Relaxed surfaces of GeC10Si9 (P3m1)

Miller indices refer to the conventional cell with roughly a = 3.1 Å, c = 25.3 Å. A slab's termination, or an adsorbate's site, needn't be the most stable one. Unless it was free, the lattice is the bulk crystal's, which may come from another functional.

A (0001) slab (10 C, 1 Ge and 9 Si atoms), relaxed in r2SCAN with the first 12 atoms held:
20
Lattice="3.0943 0 0 -1.5472 2.6798 0 0 0 37.2092" pbc="T T F"
C 0 1.787 11.965
Si 1.547 0.893 12.594
C 1.547 0.893 14.488
Si 0 1.787 15.11
C 0 1.787 16.998
Si 0 0 17.623
C 0 0 19.512
Si 1.547 0.893 20.136
C 1.547 0.893 22.025
Si 0 1.787 22.649
C 0 1.787 24.537
Si 0 0 25.166
C 1.547 0.893 7.126
Si 0 0 7.484
C 0 0 9.477
Si 0 1.787 10.061
C 0 0 27.066
Si 0 1.787 27.682
C 0 1.787 29.565
Ge 1.547 0.893 30.247

A (11-20) slab (70 C, 7 Ge and 63 Si atoms), relaxed in r2SCAN:
140
Lattice="5.3595 0 0 0 25.2956 0 0 0 23.183" pbc="T T F"
C 4.447 24.546 6.739
C 0.906 1.936 6.938
Ge 0.727 0.078 7.026
C 2.692 4.428 6.984
C 4.471 6.92 6.963
C 4.443 11.984 6.986
C 2.663 14.489 6.994
C 0.886 16.994 6.989
C 4.463 19.488 6.955
C 2.736 21.984 7.027
C 0.835 9.425 7.054
Si 4.305 22.81 7.129
Si 2.494 2.686 7.19
Si 4.279 5.182 7.204
Si 0.687 7.687 7.227
Si 4.624 10.238 7.204
Si 2.862 12.748 7.229
Si 1.082 15.254 7.223
Si 4.661 17.754 7.205
Si 2.884 20.252 7.216
Si 0.002 2.553 8.43
Si 3.573 7.585 8.444
Si 5.355 20.171 8.43
Si 1.781 22.668 8.443
C 1.794 24.533 8.395
Ge 3.574 25.253 8.362
C 3.596 1.921 8.461
C 0.016 4.428 8.487
Si 1.78 5.074 8.452
C 1.802 6.951 8.503
C 3.55 9.469 8.497
Si 1.788 10.095 8.483
C 1.77 11.973 8.498
Si 0.007 12.622 8.459
C 5.346 14.494 8.499
Si 3.583 15.139 8.46
C 3.564 17.013 8.495
Si 1.797 17.654 8.454
C 1.767 19.532 8.499
C 0.01 22.063 8.463
C 0.885 1.952 10.03
Si 2.674 2.559 10.049
C 2.67 4.45 10.041
C 4.458 6.967 10.043
C 4.481 12.004 10.048
C 2.696 14.522 10.049
C 0.911 17.041 10.047
C 4.474 19.561 10.039
C 2.661 22.08 10.044
Si 4.45 22.693 10.042
C 4.453 24.565 9.995
Ge 0.892 25.267 10.015
Si 4.457 5.076 10.059
Si 0.888 7.594 10.065
C 0.901 9.488 10.059
Si 4.477 10.116 10.065
Si 2.696 12.633 10.065
Si 0.911 15.151 10.065
Si 4.483 17.669 10.06
Si 2.681 20.183 10.058
C 3.579 1.942 11.591
Si 0.007 2.552 11.591
C 0.004 4.442 11.591
Si 1.791 5.065 11.591
C 1.792 6.953 11.591
Si 3.576 7.586 11.591
C 3.568 9.483 11.591
Si 1.786 10.107 11.591
C 1.787 11.997 11.591
Si 0.003 12.625 11.591
C 0.003 14.515 11.591
Si 3.578 15.144 11.591
C 3.577 17.035 11.591
Si 1.79 17.66 11.591
C 1.781 19.549 11.591
Si 5.353 20.179 11.591
C 5.352 22.077 11.591
Si 1.781 22.687 11.591
C 1.784 24.559 11.591
Ge 3.583 25.257 11.591
Si 2.674 2.559 13.134
C 2.67 4.45 13.142
Si 4.457 5.076 13.124
C 4.458 6.967 13.14
Si 0.888 7.594 13.118
C 0.901 9.488 13.124
Si 4.477 10.116 13.118
C 4.481 12.004 13.135
Si 2.696 12.633 13.118
C 2.696 14.522 13.134
Si 0.911 15.151 13.118
C 0.911 17.041 13.136
Si 4.483 17.669 13.123
C 4.474 19.561 13.144
Si 2.681 20.183 13.125
C 2.661 22.08 13.139
Si 4.45 22.693 13.141
C 0.885 1.952 13.153
C 4.453 24.565 13.188
Ge 0.892 25.267 13.168
C 3.596 1.921 14.722
C 0.016 4.428 14.696
Si 1.78 5.074 14.731
C 1.802 6.951 14.68
Si 3.573 7.585 14.739
C 3.55 9.469 14.686
Si 1.788 10.095 14.7
C 1.77 11.973 14.685
Si 0.007 12.622 14.724
C 5.346 14.494 14.684
Si 3.583 15.139 14.723
C 3.564 17.013 14.688
Si 1.797 17.654 14.729
C 1.767 19.532 14.684
C 0.01 22.063 14.72
Si 1.781 22.668 14.74
Si 0.002 2.553 14.753
Si 5.355 20.171 14.753
C 1.794 24.533 14.788
Ge 3.574 25.253 14.821
Si 2.494 2.686 15.993
Si 4.279 5.182 15.979
Si 0.687 7.687 15.956
Si 4.624 10.238 15.979
Si 2.862 12.748 15.954
Si 1.082 15.254 15.96
Si 4.661 17.754 15.978
Si 2.884 20.252 15.967
C 0.835 9.425 16.129
Si 4.305 22.81 16.054
Ge 0.727 0.078 16.157
C 0.906 1.936 16.245
C 2.692 4.428 16.199
C 4.471 6.92 16.22
C 4.443 11.984 16.197
C 2.663 14.489 16.189
C 0.886 16.994 16.194
C 4.463 19.488 16.228
C 2.736 21.984 16.156
C 4.447 24.546 16.444

A (10-11) slab (40 C, 4 Ge and 36 Si atoms), relaxed in r2SCAN with the first 32 atoms held:
80
Lattice="3.0943 0 0 1.5472 25.4372 0 0 0 25.3535" pbc="T T F"
Si 3.094 1.995 10.568
C 3.094 19.063 10.579
C 3.094 3.874 10.767
Si 3.094 22.189 10.91
Si 1.547 14.593 11.004
C 3.094 24.05 11.108
C 1.547 16.471 11.203
Si 3.094 12 11.628
Si 1.547 4.401 11.721
C 3.094 13.878 11.826
C 1.547 6.278 11.92
Ge 1.547 24.659 12.07
C 3.094 1.198 12.28
Si 1.547 9.407 12.251
C 1.547 11.284 12.45
Si 3.094 19.501 12.422
C 3.094 21.384 12.622
Si 3.094 6.81 12.874
Si 1.547 16.903 13.045
C 3.094 8.693 13.074
Si 1.547 1.713 13.233
C 1.547 18.781 13.244
C 1.547 3.592 13.432
Si 1.547 21.906 13.575
Si 3.094 14.31 13.669
C 1.547 23.767 13.772
C 3.094 16.188 13.868
Si 1.547 11.717 14.292
Si 3.094 4.119 14.386
C 1.547 13.595 14.491
C 3.094 5.996 14.585
Ge 3.094 24.377 14.735
Si 3.094 20.329 7.376
C 3.094 22.068 7.363
C 3.094 0.68 7.538
Si 1.547 17.518 7.561
Si 1.547 1.783 7.845
C 1.547 19.421 7.854
C 1.547 3.64 8.14
Si 1.547 22.724 8.061
C 1.547 24.777 8.253
C 3.094 16.795 8.461
Si 3.094 15.001 8.677
Si 1.547 12.194 8.819
Si 3.094 4.449 8.866
C 1.547 14.123 9.093
C 3.094 6.301 9.263
Ge 3.094 24.962 9.443
C 1.547 1.439 9.725
Si 3.094 9.678 9.828
C 3.094 11.511 9.753
Si 1.547 19.859 9.773
C 1.547 21.77 9.934
Si 1.547 6.887 10.069
C 1.547 8.854 10.328
Si 3.094 17.187 10.385
C 1.547 0.892 14.905
Si 3.094 9.151 14.926
C 3.094 11.005 15.077
Si 1.547 19.236 15.176
C 1.547 21.185 15.359
Si 1.547 6.581 15.498
C 1.547 8.42 15.706
Si 3.094 16.75 15.794
C 3.094 18.573 15.823
Si 3.094 1.214 15.929
Si 3.094 21.924 16.066
C 3.094 3.166 16.173
C 1.547 15.93 16.315
Si 1.547 14.094 16.387
C 3.094 23.645 16.605
Si 1.547 3.835 16.859
Si 3.094 11.485 17.027
C 3.094 13.318 16.965
C 1.547 5.617 17.293
Si 1.547 8.891 17.638
C 1.547 10.706 17.603
Ge 1.547 24.565 17.585
Si 3.094 6.384 17.974
C 3.094 8.08 18.205

A (10-10) slab (40 C, 4 Ge and 36 Si atoms), relaxed in r2SCAN with the first 32 atoms held:
80
Lattice="3.0943 0 0 0 25.2956 0 0 0 26.4056" pbc="T T F"
C 1.547 1.961 11.416
Si 1.547 7.605 11.416
C 1.547 9.499 11.416
Si 1.547 15.148 11.416
C 1.547 17.036 11.416
Ge 1.547 25.271 11.416
Si 0 2.574 12.31
C 0 4.464 12.31
Si 0 12.635 12.31
C 0 14.523 12.31
Si 0 20.178 12.31
C 0 22.072 12.31
Si 1.547 5.088 13.203
C 1.547 6.976 13.203
Si 1.547 10.122 13.203
C 1.547 12.01 13.203
Si 1.547 17.66 13.203
C 1.547 19.548 13.203
Si 1.547 22.691 13.203
C 1.547 24.563 13.203
C 0 1.961 14.096
Si 0 7.605 14.096
C 0 9.499 14.096
Si 0 15.148 14.096
C 0 17.036 14.096
Ge 0 25.271 14.096
Si 1.547 2.574 14.989
C 1.547 4.464 14.989
Si 1.547 12.635 14.989
C 1.547 14.523 14.989
Si 1.547 20.178 14.989
C 1.547 22.072 14.989
C 0 21.988 7.108
Si 0 20.28 7.158
C 1.547 19.454 7.747
Si 1.547 22.728 7.755
C 1.547 24.533 7.862
Si 1.547 17.669 8.098
Ge 0 0.06 8.532
Si 0 15.025 8.542
C 0 16.972 8.733
C 0 1.933 8.904
Si 1.547 2.629 9.584
C 1.547 14.485 9.597
C 1.547 22.074 9.634
Si 1.547 20.221 9.656
C 1.547 4.455 9.804
Si 1.547 12.734 9.946
Si 0 5.198 10.418
C 0 11.88 10.397
C 0 19.541 10.488
Si 0 22.711 10.494
C 0 24.575 10.492
C 0 7.048 10.637
Si 0 9.979 10.578
Si 0 17.664 10.555
Si 0 22.798 15.638
C 0 19.618 15.744
C 0 12.003 15.827
Si 0 5.102 15.863
C 0 6.972 15.917
Si 0 10.143 15.888
Si 0 17.808 15.961
C 0 24.557 15.994
C 1.547 17.05 16.566
C 1.547 9.513 16.743
C 1.547 1.931 16.818
Si 1.547 7.653 16.767
Si 1.547 15.239 16.828
Ge 1.547 25.098 17.183
Si 0 2.689 17.339
C 0 14.521 17.47
C 0 4.456 17.733
Si 0 12.704 17.69
C 1.547 12 18.351
Si 1.547 5.081 18.611
C 1.547 6.946 18.627
Si 1.547 10.199 18.625
Si 0 7.774 19.222
C 0 9.486 19.294

A (11-21) slab (70 C, 7 Ge and 63 Si atoms), relaxed in r2SCAN with the first 52 atoms held:
140
Lattice="5.3595 0 0 2.6798 25.3429 0 0 0 24.5887" pbc="T T F"
C 4.466 6.679 10.345
Si 0.893 7.308 10.383
C 6.253 9.198 10.499
Si 4.466 9.82 10.537
C 4.466 11.704 10.652
Si 2.68 12.328 10.69
C 2.68 14.213 10.805
Si 6.253 14.836 10.844
C 6.253 16.721 10.959
Si 4.466 17.344 10.997
C 4.466 19.228 11.112
Si 2.68 19.857 11.151
C 2.68 21.747 11.266
Si 4.466 22.366 11.304
C 4.466 24.233 11.418
Ge 6.253 24.94 11.462
C 3.573 1.58 11.583
Si 5.36 2.192 11.62
C 5.36 4.078 11.736
Si 1.787 4.701 11.774
C 1.787 6.585 11.889
Si 3.573 7.213 11.927
C 3.573 9.104 12.043
Si 1.787 9.725 12.081
C 1.787 11.609 12.196
Si 5.36 12.233 12.234
C 5.36 14.118 12.35
Si 3.573 14.741 12.388
C 3.573 16.627 12.503
Si 7.146 17.249 12.541
C 7.146 19.134 12.656
Si 5.36 19.762 12.695
C 5.36 21.653 12.811
Si 7.146 22.271 12.848
C 7.146 24.139 12.963
Ge 3.573 24.846 13.006
C 0.893 1.485 13.127
Si 2.68 2.097 13.165
C 2.68 3.983 13.28
Si 4.466 4.606 13.318
C 4.466 6.491 13.433
Si 0.893 7.119 13.472
C 6.253 9.009 13.587
Si 4.466 9.631 13.625
C 4.466 11.515 13.741
Si 2.68 12.139 13.779
C 2.68 14.024 13.894
Si 6.253 14.647 13.932
C 6.253 16.532 14.047
Si 4.466 17.155 14.086
C 4.466 19.039 14.201
Si 2.68 19.668 14.239
C 0.936 1.807 6.99
C 2.699 4.332 7.106
Si 2.497 2.577 7.251
C 4.475 6.82 7.26
Si 4.281 5.072 7.381
C 6.191 9.317 7.494
Si 6.05 7.571 7.565
C 4.43 11.869 7.585
Si 4.617 10.112 7.695
C 2.647 14.369 7.746
Si 2.848 12.616 7.872
C 6.23 16.869 7.898
Si 6.425 15.115 8.021
C 4.453 19.364 8.022
Si 4.646 17.612 8.161
C 2.723 21.853 8.238
C 4.46 24.428 8.167
Si 2.874 20.105 8.326
Si 4.293 22.65 8.405
C 3.604 1.73 8.473
Si 5.39 2.333 8.469
Ge 6.128 25.174 8.459
C 5.367 4.227 8.618
Si 1.777 4.877 8.619
C 1.806 6.75 8.788
Si 3.578 7.388 8.781
C 3.543 9.267 8.938
Si 1.78 9.895 8.965
C 1.756 11.767 9.091
Si 5.35 12.413 9.101
C 5.328 14.281 9.247
Si 3.563 14.923 9.255
C 3.546 16.794 9.399
Si 7.137 17.432 9.407
Si 5.344 19.944 9.544
C 7.117 19.309 9.558
C 5.373 21.843 9.684
Si 7.151 22.436 9.718
C 7.172 24.312 9.794
Ge 3.595 25.054 9.851
C 0.892 1.664 10.034
Si 2.666 2.296 10.103
C 2.665 4.173 10.178
Si 4.455 4.795 10.241
C 2.655 21.574 14.363
Si 4.441 22.187 14.395
C 4.434 24.041 14.54
Ge 6.234 24.74 14.574
C 3.587 1.355 14.651
Si 5.358 1.973 14.75
C 5.387 3.851 14.833
Si 1.802 4.461 14.938
C 1.811 6.356 14.987
Si 3.578 6.995 15.078
C 3.543 8.884 15.142
Si 1.781 9.509 15.198
C 1.757 11.386 15.296
Si 5.351 12.029 15.369
C 5.329 13.901 15.447
Si 3.564 14.543 15.522
C 3.546 16.416 15.603
Si 7.14 17.058 15.681
C 7.122 18.938 15.754
Si 5.351 19.576 15.85
C 5.37 21.467 15.925
Si 7.126 22.114 16.009
C 0.918 1.271 16.146
Si 2.596 1.907 16.178
Si 4.293 4.509 16.179
C 7.115 23.978 16.163
Ge 3.527 24.714 16.23
C 2.732 3.704 16.349
Si 6.05 7.022 16.298
C 4.477 6.24 16.508
Si 4.619 9.569 16.48
C 6.19 8.751 16.581
Si 2.85 12.081 16.611
C 4.43 11.3 16.802
Si 6.425 14.585 16.767
C 2.646 13.806 16.947
Si 4.645 17.088 16.933
C 6.227 16.308 17.1
Si 2.883 19.605 17.072
C 4.453 18.805 17.279
Si 4.322 22.172 17.29
C 2.753 21.329 17.357
Ge 6.03 24.981 17.484
C 4.522 23.889 17.685

A (10-13) slab (100 C, 10 Ge and 90 Si atoms), relaxed in r2SCAN with the first 76 atoms held:
200
Lattice="6.1887 0 0 1.5472 26.5424 0 0 0 26.4454" pbc="T T F"
Si 3.094 2.143 10.893
Si 6.189 2.143 10.893
Si 3.094 20.543 11.117
Si 6.189 20.543 11.117
C 3.094 3.943 11.464
C 6.189 3.943 11.464
C 3.094 22.327 11.683
C 6.189 22.327 11.683
Si 1.547 25.749 11.834
Si 4.641 25.749 11.834
Si 1.547 14.937 12.147
Si 4.641 14.937 12.147
Si 3.094 17.607 12.058
Si 6.189 17.607 12.058
Si 3.094 12.272 12.237
Si 6.189 12.272 12.237
Si 1.547 9.606 12.327
Si 4.641 9.606 12.327
C 3.094 1.007 12.406
C 6.189 1.007 12.406
Si 3.094 6.941 12.417
Si 6.189 6.941 12.417
Si 1.547 4.272 12.506
Si 4.641 4.272 12.506
C 3.094 19.412 12.631
C 6.189 19.412 12.631
C 1.547 16.736 12.718
C 4.641 16.736 12.718
Ge 1.547 22.731 12.749
Ge 4.641 22.731 12.749
C 3.094 14.071 12.809
C 6.189 14.071 12.809
C 1.547 11.406 12.899
C 4.641 11.406 12.899
C 3.094 8.74 12.989
C 6.189 8.74 12.989
C 1.547 6.077 13.08
C 4.641 6.077 13.08
Si 1.547 1.332 13.446
Si 4.641 1.332 13.446
C 1.547 24.624 13.351
C 4.641 24.624 13.351
Si 1.547 19.732 13.67
Si 4.641 19.732 13.67
C 1.547 3.131 14.018
C 4.641 3.131 14.018
C 1.547 21.515 14.237
C 4.641 21.515 14.237
Si 3.094 24.937 14.388
Si 6.189 24.937 14.388
Si 1.547 16.795 14.612
Si 4.641 16.795 14.612
Si 3.094 14.125 14.7
Si 6.189 14.125 14.7
Si 1.547 11.46 14.791
Si 4.641 11.46 14.791
Si 3.094 8.794 14.881
Si 6.189 8.794 14.881
C 1.547 0.196 14.96
C 4.641 0.196 14.96
Si 1.547 6.129 14.971
Si 4.641 6.129 14.971
Si 3.094 3.46 15.06
Si 6.189 3.46 15.06
C 1.547 18.6 15.185
C 4.641 18.6 15.185
C 3.094 15.924 15.272
C 6.189 15.924 15.272
Ge 3.094 21.919 15.303
Ge 6.189 21.919 15.303
C 1.547 13.26 15.363
C 4.641 13.26 15.363
C 1.547 7.928 15.543
C 4.641 7.928 15.543
C 3.094 10.594 15.453
C 6.189 10.594 15.453
Si 1.548 16.552 6.892
Si 4.641 16.552 6.894
Si 1.549 11.159 7.014
Si 4.64 11.159 7.013
Si 1.547 5.688 7.231
Si 4.642 5.688 7.232
Si 3.094 19.3 7.233
Si 6.189 19.3 7.235
Ge 1.627 24.632 7.424
Ge 4.566 24.633 7.424
Si 3.094 13.887 7.5
Si 6.189 13.887 7.501
C 1.548 18.336 7.55
C 4.641 18.336 7.55
C 3.094 15.68 7.64
C 6.189 15.681 7.64
C 3.095 20.982 7.612
C 6.189 20.981 7.618
Si 3.094 8.498 7.685
Si 6.189 8.5 7.684
C 1.547 12.966 7.746
C 4.642 12.966 7.746
C 3.094 1.661 7.795
C 6.189 1.661 7.795
C 3.094 10.288 7.822
C 6.189 10.289 7.819
C 1.547 7.562 7.924
C 4.642 7.562 7.923
C 3.099 0.277 8.25
C 6.183 0.278 8.25
Si 1.547 2.616 8.308
Si 4.642 2.619 8.315
Si 1.549 21.457 8.465
Si 4.641 21.457 8.465
C 1.547 4.535 8.777
C 4.642 4.536 8.778
C 1.551 23.293 8.977
C 4.639 23.293 8.977
Si 1.547 0.077 9.316
Si 4.641 0.078 9.314
Si 1.547 18.466 9.514
Si 4.642 18.466 9.515
Si 3.094 15.74 9.585
Si 6.189 15.741 9.585
Si 1.547 13.057 9.701
Si 4.642 13.057 9.701
Si 3.094 10.353 9.76
Si 6.189 10.353 9.759
Si 3.094 4.935 9.864
Si 6.189 4.934 9.863
Si 1.548 7.668 9.886
Si 4.641 7.667 9.885
C 1.547 1.804 9.992
C 4.642 1.803 9.993
C 3.094 17.555 10.136
C 6.189 17.555 10.137
C 1.547 20.273 10.079
C 4.641 20.273 10.079
Ge 3.095 23.561 10.121
Ge 6.189 23.566 10.11
C 3.094 12.17 10.322
C 6.189 12.169 10.322
C 1.547 14.875 10.25
C 4.642 14.875 10.25
C 1.547 9.495 10.426
C 4.641 9.495 10.426
C 3.094 6.786 10.473
C 6.189 6.785 10.475
C 3.094 25.427 10.771
C 6.189 25.427 10.767
C 3.094 5.256 15.62
C 6.189 5.27 15.558
C 3.117 23.779 15.89
C 6.166 23.781 15.887
Si 3.094 0.546 16.015
Si 6.189 0.521 15.957
Si 6.187 18.949 16.19
Si 3.096 18.954 16.253
C 6.189 2.307 16.489
C 3.095 2.282 16.67
C 6.188 20.737 16.812
Si 1.546 24.05 16.864
C 3.098 20.706 16.964
Si 4.644 24.143 16.955
Si 6.187 15.912 17.143
Si 3.094 15.984 17.204
C 1.548 25.795 17.348
Si 3.094 10.714 17.406
Si 6.189 10.713 17.406
Si 1.555 13.403 17.413
Si 4.633 13.402 17.411
Si 6.189 5.304 17.478
Si 1.58 8.036 17.517
Si 4.609 8.035 17.516
Si 1.468 2.67 17.636
Si 4.721 2.67 17.636
C 6.186 17.686 17.567
C 4.64 25.973 17.55
Si 3.095 5.326 17.673
C 6.189 12.517 17.738
C 6.189 7.133 17.765
C 1.551 9.841 17.825
C 4.637 9.841 17.822
C 3.094 12.507 17.756
C 1.551 15.219 17.772
C 4.637 15.217 17.771
C 3.093 17.842 17.804
C 1.524 4.445 17.997
C 4.665 4.445 17.997
C 3.095 7.143 17.977
Ge 1.487 21.09 18.024
Ge 4.705 21.107 18.03
C 1.538 23.022 18.507
Si 2.996 26.121 18.495
Si 6.287 26.124 18.492
C 4.651 23.058 18.572
Si 1.444 17.946 18.668
Si 4.741 17.955 18.668
C 0.685 1.306 18.879
C 5.503 1.307 18.879
C 5.508 19.642 19.247
C 6.87 19.636 19.246
Si 3.069 23.762 19.317
Si 6.215 23.791 19.328

A (10-13) slab (100 C, 10 Ge and 90 Si atoms), relaxed in r2SCAN with the first 76 atoms held:
200
Lattice="6.1887 0 0 1.5472 26.5424 0 0 0 26.4454" pbc="T T F"
Si 3.094 2.143 10.893
Si 6.189 2.143 10.893
Si 3.094 20.543 11.117
Si 6.189 20.543 11.117
C 3.094 3.943 11.464
C 6.189 3.943 11.464
C 3.094 22.327 11.683
C 6.189 22.327 11.683
Si 1.547 25.749 11.834
Si 4.641 25.749 11.834
Si 1.547 14.937 12.147
Si 4.641 14.937 12.147
Si 3.094 17.607 12.058
Si 6.189 17.607 12.058
Si 3.094 12.272 12.237
Si 6.189 12.272 12.237
Si 1.547 9.606 12.327
Si 4.641 9.606 12.327
C 3.094 1.007 12.406
C 6.189 1.007 12.406
Si 3.094 6.941 12.417
Si 6.189 6.941 12.417
Si 1.547 4.272 12.506
Si 4.641 4.272 12.506
C 3.094 19.412 12.631
C 6.189 19.412 12.631
C 1.547 16.736 12.718
C 4.641 16.736 12.718
Ge 1.547 22.731 12.749
Ge 4.641 22.731 12.749
C 3.094 14.071 12.809
C 6.189 14.071 12.809
C 1.547 11.406 12.899
C 4.641 11.406 12.899
C 3.094 8.74 12.989
C 6.189 8.74 12.989
C 1.547 6.077 13.08
C 4.641 6.077 13.08
Si 1.547 1.332 13.446
Si 4.641 1.332 13.446
C 1.547 24.624 13.351
C 4.641 24.624 13.351
Si 1.547 19.732 13.67
Si 4.641 19.732 13.67
C 1.547 3.131 14.018
C 4.641 3.131 14.018
C 1.547 21.515 14.237
C 4.641 21.515 14.237
Si 3.094 24.937 14.388
Si 6.189 24.937 14.388
Si 1.547 16.795 14.612
Si 4.641 16.795 14.612
Si 3.094 14.125 14.7
Si 6.189 14.125 14.7
Si 1.547 11.46 14.791
Si 4.641 11.46 14.791
Si 3.094 8.794 14.881
Si 6.189 8.794 14.881
C 1.547 0.196 14.96
C 4.641 0.196 14.96
Si 1.547 6.129 14.971
Si 4.641 6.129 14.971
Si 3.094 3.46 15.06
Si 6.189 3.46 15.06
C 1.547 18.6 15.185
C 4.641 18.6 15.185
C 3.094 15.924 15.272
C 6.189 15.924 15.272
Ge 3.094 21.919 15.303
Ge 6.189 21.919 15.303
C 1.547 13.26 15.363
C 4.641 13.26 15.363
C 1.547 7.928 15.543
C 4.641 7.928 15.543
C 3.094 10.594 15.453
C 6.189 10.594 15.453
Si 1.548 16.547 6.887
Si 4.64 16.547 6.889
Si 1.549 11.152 7.012
Si 4.64 11.152 7.012
Si 1.555 5.694 7.231
Si 4.634 5.695 7.23
Si 3.094 19.295 7.233
Si 6.189 19.295 7.233
Ge 1.542 24.579 7.403
Ge 4.644 24.58 7.404
Si 3.094 13.887 7.498
Si 6.189 13.887 7.498
C 1.547 18.332 7.548
C 4.642 18.332 7.547
C 3.094 15.679 7.642
C 6.189 15.68 7.64
C 3.094 20.977 7.616
C 6.189 20.977 7.611
Si 3.094 8.5 7.683
Si 6.189 8.499 7.681
C 1.547 12.964 7.745
C 4.641 12.964 7.746
C 3.094 1.668 7.8
C 6.189 1.669 7.8
C 3.094 10.291 7.825
C 6.189 10.291 7.822
C 1.547 7.564 7.924
C 4.641 7.564 7.924
C 3.094 0.296 8.252
C 6.189 0.297 8.251
Si 1.547 2.631 8.316
Si 4.641 2.631 8.314
Si 1.546 21.446 8.468
Si 4.643 21.446 8.468
C 1.547 4.54 8.78
C 4.641 4.54 8.779
C 1.547 23.281 8.978
C 4.642 23.281 8.978
Si 1.547 0.08 9.308
Si 4.642 0.081 9.308
Si 1.547 18.463 9.513
Si 4.642 18.463 9.513
Si 3.094 15.742 9.584
Si 6.189 15.742 9.583
Si 1.547 13.057 9.703
Si 4.642 13.057 9.703
Si 3.094 10.355 9.758
Si 6.189 10.354 9.756
Si 3.094 4.938 9.868
Si 6.189 4.939 9.867
Si 1.548 7.669 9.884
Si 4.641 7.669 9.884
C 1.547 1.804 9.992
C 4.642 1.805 9.991
C 3.094 17.554 10.136
C 6.189 17.554 10.136
C 1.547 20.269 10.08
C 4.642 20.269 10.08
Ge 3.094 23.559 10.114
Ge 6.189 23.56 10.115
C 1.547 14.875 10.249
C 4.642 14.875 10.249
C 3.094 12.172 10.323
C 6.189 12.17 10.322
C 1.547 9.496 10.426
C 4.641 9.496 10.426
C 3.094 6.785 10.475
C 6.189 6.786 10.475
C 3.094 25.427 10.763
C 6.189 25.427 10.763
C 3.094 5.257 15.607
C 6.189 5.269 15.577
C 3.117 23.778 15.889
C 6.166 23.78 15.888
Si 3.094 0.542 16.013
Si 6.189 0.519 15.957
Si 6.187 18.944 16.191
Si 3.096 18.95 16.253
C 6.189 2.301 16.487
C 3.094 2.274 16.668
C 6.188 20.735 16.811
Si 1.545 24.048 16.865
C 3.097 20.703 16.964
Si 4.644 24.141 16.953
Si 6.187 15.902 17.144
Si 3.095 15.974 17.204
C 1.548 25.791 17.35
Si 3.094 10.689 17.415
Si 6.189 10.689 17.41
Si 1.554 13.381 17.396
Si 4.634 13.381 17.395
Si 6.189 5.299 17.533
Si 1.558 8.01 17.512
Si 4.63 8.01 17.512
C 4.641 25.968 17.55
Si 1.469 2.657 17.637
Si 4.72 2.658 17.636
Si 3.094 5.291 17.634
C 6.186 17.677 17.567
C 6.188 12.494 17.743
C 6.189 7.114 17.844
C 1.548 9.811 17.83
C 4.64 9.811 17.829
C 3.094 12.485 17.754
C 1.551 15.201 17.763
C 4.636 15.199 17.763
C 3.093 17.834 17.804
C 3.094 7.109 17.915
C 1.53 4.425 18.006
C 4.659 4.425 18.006
Ge 1.487 21.082 18.025
Ge 4.705 21.099 18.03
C 1.538 23.016 18.513
Si 2.996 26.12 18.495
Si 6.286 26.12 18.497
C 4.653 23.051 18.57
Si 1.444 17.939 18.671
Si 4.741 17.947 18.67
C 0.685 1.301 18.879
C 5.502 1.301 18.878
C 5.507 19.637 19.243
C 6.869 19.631 19.244
Si 3.072 23.764 19.292
Si 6.214 23.786 19.332
